Relaxed structures from a DFT study of the aqueous equilibrium [SbCl(OH)3]⁻ + Cl⁻ + H⁺ ⇌ [SbCl2(OH)2]⁻ + H2O

They can include metastable forms and fragments. Learned potentials proposed many of the starting structures.

A dissolved species (2 Cl, 2 H, 2 O and 1 Sb atoms, charge -1, singlet), relaxed in B3LYP-D4 in a continuum of water:
7
pbc="F F F"
Sb -0.343 0.784 0.532
Cl 0.342 -0.998 2.455
Cl -1.185 2.086 -1.592
O 1.523 0.671 -0.241
O -1.048 -0.858 -0.421
H 1.593 -0.056 -0.882
H -0.883 -1.628 0.15

A dissolved species (2 Cl, 4 H, 3 O and 1 Sb atoms, charge -1, singlet), relaxed in B3LYP-D4 in a continuum of water:
10
pbc="F F F"
Sb -0.649 0.441 0.656
Cl -0.419 2.724 1.769
Cl -1.999 1.552 -1.718
O 0.754 -0.413 1.888
O 0.867 0.837 -0.618
O -0.584 -1.921 -0.702
H 1.66 -0.138 1.671
H 0.463 1.255 -1.401
H 0.047 -1.776 -1.426
H -0.139 -2.56 -0.121

A dissolved species (2 Cl, 2 H, 2 O and 1 Sb atoms, charge -1, singlet), relaxed in B3LYP-D4 in a continuum of water:
7
pbc="F F F"
Sb 0.029 0.846 0.029
Cl -1.806 1.269 -1.811
Cl 1.555 0.106 2.137
O 0.855 -0.624 -1.096
O -1.29 -0.476 0.796
H 1.562 -0.269 -1.662
H -0.905 -0.852 1.607

A dissolved species with 12 outer waters (2 Cl, 26 H, 14 O and 1 Sb atoms, charge -1, singlet), relaxed in B3LYP-D4 in a continuum of water:
43
pbc="F F F"
Sb 1.859 -1.697 1.858
Cl 2.892 -3.64 0.384
Cl 0.688 0.386 3.199
O 0.058 -2.595 1.789
O 1.573 -0.605 0.182
H -0.074 -3.111 0.95
H 1.962 -1.007 -0.644
O -0.105 1.586 -2.393
H 0.691 1.847 -1.872
H -0.609 1.049 -1.736
O -1.239 -2.214 -2.29
H -1.317 -1.501 -1.611
H -0.637 -1.814 -2.953
O 1.984 2.031 -0.584
H 1.495 2.539 0.103
H 1.922 1.103 -0.259
O 0.561 -0.645 -3.804
H 0.342 0.233 -3.39
H 0.669 -0.481 -4.753
O 0.472 3.152 1.483
H -0.462 3.122 1.154
H 0.557 2.359 2.05
O -0.198 -4.037 -0.54
H -0.504 -3.408 -1.242
H 0.767 -4.101 -0.648
O -1.045 -0.165 -0.492
H -1.542 0.076 0.319
H -0.12 -0.341 -0.187
O -2.525 -2.156 2.519
H -1.576 -2.324 2.282
H -3.036 -2.689 1.891
O -2.26 0.505 1.955
H -2.545 -0.424 2.141
H -1.395 0.564 2.41
O -2.135 2.952 0.591
H -2.093 2.775 -0.361
H -2.347 2.083 0.996
O 2.578 -1.498 -2.164
H 2.578 -2.465 -2.1
H 1.886 -1.268 -2.831
O 1.085 5.479 2.839
H 0.831 4.645 2.376
H 0.315 5.702 3.383
